Relaxed structures from a DFT study of these cases:
- the reaction BuPO3H2 → O2P(OH)Bu* + H* (by O-H scission, with the H going to the surface's N; BuPO3H2 = butylphosphonic acid) on bare TiN(100)
- butylphosphonic acid adsorbed on bare TiN(100)

They can include metastable forms and reference structures, such as a clean host or a free molecule. Learned potentials proposed many of the starting structures, and made any amorphous part.

A slab (C4H11N52O3PTi52), relaxed in r2SCAN+rVV10 with the first 52 atoms held:
123
Lattice="10.77 0 0 0 10.77 0 0 0 30" pbc="T T F"
N 0 0 6
Ti 2.071 0.414 6
N 4.142 0.828 6
Ti 6.214 1.243 6
N 8.285 1.657 6
Ti 10.356 2.071 6
N 1.657 2.485 6
Ti 3.728 2.9 6
N 5.799 3.314 6
Ti 7.87 3.728 6
N 9.942 4.142 6
Ti 1.243 4.557 6
N 3.314 4.971 6
Ti 5.385 5.385 6
N 7.456 5.799 6
Ti 9.527 6.214 6
N 0.828 6.628 6
Ti 2.9 7.042 6
N 4.971 7.456 6
Ti 7.042 7.87 6
N 9.113 8.285 6
Ti 0.414 8.699 6
N 2.485 9.113 6
Ti 4.557 9.527 6
N 6.628 9.942 6
Ti 8.699 10.356 6
Ti 0 0 8.112
N 2.071 0.414 8.112
Ti 4.142 0.828 8.112
N 6.214 1.243 8.112
Ti 8.285 1.657 8.112
N 10.356 2.071 8.112
Ti 1.657 2.485 8.112
N 3.728 2.9 8.112
Ti 5.799 3.314 8.112
N 7.87 3.728 8.112
Ti 9.942 4.142 8.112
N 1.243 4.557 8.112
Ti 3.314 4.971 8.112
N 5.385 5.385 8.112
Ti 7.456 5.799 8.112
N 9.527 6.214 8.112
Ti 0.828 6.628 8.112
N 2.9 7.042 8.112
Ti 4.971 7.456 8.112
N 7.042 7.87 8.112
Ti 9.113 8.285 8.112
N 0.414 8.699 8.112
Ti 2.485 9.113 8.112
N 4.557 9.527 8.112
Ti 6.628 9.942 8.112
N 8.699 10.356 8.112
Ti 2.044 0.434 10.231
N 4.14 0.828 10.238
Ti 6.218 1.243 10.223
N 8.291 1.661 10.244
Ti 10.36 2.072 10.166
Ti 3.709 2.896 10.23
N 5.799 3.314 10.234
Ti 7.896 3.728 10.235
Ti 1.229 4.525 10.236
N 3.31 4.968 10.238
Ti 5.389 5.386 10.21
N 7.457 5.798 10.235
Ti 9.531 6.193 10.227
N 0.828 6.627 10.235
Ti 2.901 7.038 10.212
N 4.97 7.456 10.23
Ti 7.039 7.871 10.212
N 9.113 8.282 10.235
Ti 0.41 8.72 10.226
N 2.483 9.118 10.234
Ti 4.554 9.526 10.212
N 6.632 9.942 10.236
Ti 8.718 10.371 10.235
N 10.767 0.013 10.255
N 1.649 2.482 10.29
N 9.946 4.13 10.26
Ti 4.169 0.807 12.231
Ti 8.167 1.642 12.235
Ti 5.772 3.327 12.226
Ti 3.324 5.001 12.227
Ti 7.431 5.802 12.229
Ti 0.844 6.661 12.219
Ti 4.971 7.459 12.225
Ti 9.098 8.256 12.225
Ti 2.51 9.109 12.224
Ti 6.62 9.919 12.226
N 2.095 0.404 12.324
Ti 9.905 4.265 12.335
N 1.265 4.576 12.337
Ti 0.023 10.642 12.324
N 6.209 1.236 12.401
Ti 1.818 2.499 12.395
N 3.748 2.906 12.413
N 7.851 3.732 12.377
N 5.385 5.395 12.383
N 9.52 6.232 12.399
N 2.909 7.044 12.383
N 7.034 7.869 12.384
N 0.423 8.682 12.401
N 4.56 9.519 12.386
N 8.683 10.344 12.383
N 10.256 2.054 12.682
P 10.615 2.115 14.301
O 0.107 0.285 14.386
O 10.209 3.935 14.391
O 1.345 2.39 14.473
H 0.295 4.347 14.562
H 10.15 10.606 14.828
H 8.709 1.041 15.337
C 9.327 1.907 15.606
H 8.686 2.788 15.599
H 0.744 3.16 16.865
H 10.619 0.85 16.988
C 9.936 1.706 17.001
C 10.677 2.93 17.53
H 10.007 3.796 17.502
H 9.125 1.449 17.691
C 0.423 2.709 18.945
H 1.107 1.858 18.981
H 0.962 3.583 19.314
H 10.373 2.505 19.637

A slab (C4H11N52O3PTi52), relaxed in r2SCAN+rVV10 with the first 52 atoms held:
123
Lattice="10.77 0 0 0 10.77 0 0 0 30" pbc="T T F"
N 0 0 6
Ti 2.071 0.414 6
N 4.142 0.828 6
Ti 6.214 1.243 6
N 8.285 1.657 6
Ti 10.356 2.071 6
N 1.657 2.485 6
Ti 3.728 2.9 6
N 5.799 3.314 6
Ti 7.87 3.728 6
N 9.942 4.142 6
Ti 1.243 4.557 6
N 3.314 4.971 6
Ti 5.385 5.385 6
N 7.456 5.799 6
Ti 9.527 6.214 6
N 0.828 6.628 6
Ti 2.9 7.042 6
N 4.971 7.456 6
Ti 7.042 7.87 6
N 9.113 8.285 6
Ti 0.414 8.699 6
N 2.485 9.113 6
Ti 4.557 9.527 6
N 6.628 9.942 6
Ti 8.699 10.356 6
Ti 0 0 8.112
N 2.071 0.414 8.112
Ti 4.142 0.828 8.112
N 6.214 1.243 8.112
Ti 8.285 1.657 8.112
N 10.356 2.071 8.112
Ti 1.657 2.485 8.112
N 3.728 2.9 8.112
Ti 5.799 3.314 8.112
N 7.87 3.728 8.112
Ti 9.942 4.142 8.112
N 1.243 4.557 8.112
Ti 3.314 4.971 8.112
N 5.385 5.385 8.112
Ti 7.456 5.799 8.112
N 9.527 6.214 8.112
Ti 0.828 6.628 8.112
N 2.9 7.042 8.112
Ti 4.971 7.456 8.112
N 7.042 7.87 8.112
Ti 9.113 8.285 8.112
N 0.414 8.699 8.112
Ti 2.485 9.113 8.112
N 4.557 9.527 8.112
Ti 6.628 9.942 8.112
N 8.699 10.356 8.112
Ti 2.071 0.406 10.227
N 4.143 0.829 10.235
Ti 6.215 1.246 10.218
N 8.285 1.653 10.235
Ti 10.356 2.067 10.227
N 1.658 2.489 10.234
Ti 3.73 2.901 10.216
N 5.8 3.316 10.233
Ti 7.869 3.731 10.217
N 9.94 4.147 10.231
Ti 1.238 4.575 10.23
N 3.312 4.972 10.238
Ti 5.381 5.384 10.214
N 7.459 5.801 10.232
Ti 9.543 6.24 10.236
Ti 2.873 7.04 10.233
N 4.971 7.455 10.236
Ti 7.062 7.874 10.228
Ti 0.406 8.686 10.22
N 2.484 9.11 10.238
Ti 4.556 9.526 10.227
N 6.629 9.943 10.239
Ti 8.709 10.335 10.232
N 0.003 10.766 10.237
N 0.827 6.63 10.273
N 9.116 8.287 10.275
Ti 10.759 0.107 12.22
Ti 4.147 0.848 12.231
Ti 8.266 1.66 12.228
Ti 1.671 2.508 12.227
Ti 5.798 3.314 12.229
Ti 9.929 4.108 12.225
Ti 3.336 4.971 12.234
Ti 7.443 5.776 12.218
Ti 4.995 7.446 12.227
Ti 2.591 9.126 12.221
Ti 6.607 9.956 12.238
N 9.511 6.19 12.323
N 2.077 0.419 12.388
N 6.213 1.249 12.39
N 10.351 2.08 12.398
N 3.735 2.9 12.386
N 7.863 3.727 12.383
N 1.251 4.538 12.391
N 5.383 5.378 12.387
Ti 0.843 6.509 12.371
N 2.911 7.044 12.377
N 7.025 7.862 12.396
Ti 8.991 8.275 12.376
N 0.449 8.745 12.443
N 4.567 9.535 12.404
N 8.697 10.369 12.374
H 0.382 8.697 13.463
O 0.605 6.686 14.47
O 9.278 8.16 14.475
H 10.34 4.137 14.712
H 8.248 5.588 14.733
H 10.143 1.637 15.059
H 8.08 3.099 15.074
P 10.072 7.064 15.156
C 9.012 5.647 15.515
C 9.753 4.318 15.627
C 8.821 3.138 15.882
C 9.569 1.814 15.973
H 8.887 0.972 16.106
H 10.505 4.38 16.421
H 8.485 5.877 16.446
O 10.465 7.54 16.639
H 0.624 7.788 16.679
H 10.27 1.815 16.811
H 8.258 3.316 16.805
